Relaxed crystal structures

BaMnO3 (P63/mmc), relaxed in r2SCAN:
{"group": "P6_3/mmc", "cell": {"a": 5.713, "c": 4.805}, "sites": [["Ba", "2d", "1/3", "2/3", 0.75], ["Mn", "2a", 0, 0, 0], ["O", "6h", 0.1483, 0.2966, 0.25]]}

BaMnO3 (P-6m2), relaxed in r2SCAN:
{"group": "P-6m2", "cell": {"a": 5.662, "c": 13.955}, "sites": [["Ba", "1a", 0, 0, 0], ["Ba", "2h", "1/3", "2/3", 0.164], ["Ba", "2g", 0, 0, 0.334], ["Ba", "1f", "2/3", "1/3", 0.5], ["Mn", "2i", "2/3", "1/3", 0.0871], ["Mn", "2i", "2/3", "1/3", 0.2639], ["Mn", "2h", "1/3", "2/3", 0.4094], ["O", "3j", 0.5175, 0.4825, 0], ["O", "6n", 0.8138, 0.1862, 0.1735], ["O", "6n", 0.4997, 0.5003, 0.3353], ["O", "3k", 0.189, 0.811, 0.5]]}

BaCoO2 (I-42d), relaxed in r2SCAN:
{"group": "I-42d", "cell": {"a": 5.975, "c": 6.85}, "sites": [["Ba", "4b", 0, 0, 0.5], ["Co", "4a", 0, 0, 0], ["O", "8d", 0.159, 0.25, 0.125]]}

Ba(O2)F (Cmme), relaxed in r2SCAN:
{"group": "Cmme", "cell": {"a": 5.494, "b": 6.572, "c": 7.092}, "sites": [["Ba", "4g", 0, 0.25, 0.2233], ["O", "8m", 0, 0.149, 0.6457], ["F", "4a", 0.25, 0, 0]]}

BaMnO2 (Imma), relaxed in r2SCAN:
{"group": "Imma", "cell": {"a": 5.885, "b": 7.712, "c": 5.79}, "sites": [["Ba", "4a", 0, 0, 0], ["Mn", "4e", 0, 0.25, 0.469], ["O", "4b", 0, 0, 0.5], ["O", "4c", 0.25, 0.25, 0.25]]}

CaMnO2 (Amm2), relaxed in r2SCAN:
{"group": "Amm2", "cell": {"a": 4.58, "b": 4.631, "c": 4.631}, "sites": [["Ca", "2a", 0, 0, 0], ["Mn", "2b", 0.5, 0, 0.4919], ["O", "2a", 0, 0, 0.5014], ["O", "2b", 0.5, 0, 0.0147]]}

Ba2Fe2O5 (Ama2), relaxed in r2SCAN:
{"group": "Ama2", "cell": {"a": 9.369, "b": 9.959, "c": 5.739}, "sites": [["Ba", "4a", 0, 0, 0.0166], ["Ba", "4b", 0.25, 0.6546, -0.0014], ["Fe", "8c", 0.1017, 0.3224, -0.0235], ["O", "4a", 0, 0, 0.5162], ["O", "8c", 0.0229, 0.2639, 0.2714], ["O", "4b", 0.25, 0.1804, 0.0033], ["O", "4b", 0.25, 0.4079, 0.7793]]}

Ba2Fe2O5 (Ama2), relaxed in HSE06:
{"group": "Ama2", "cell": {"a": 9.413, "b": 9.988, "c": 5.741}, "sites": [["Ba", "4a", 0, 0, 0.0166], ["Ba", "4b", 0.25, 0.6524, -0.0046], ["Fe", "8c", 0.1004, 0.3212, -0.0232], ["O", "4a", 0, 0, 0.514], ["O", "8c", 0.0253, 0.2667, 0.2772], ["O", "4b", 0.25, 0.1808, 0.0061], ["O", "4b", 0.25, 0.4077, 0.7876]]}
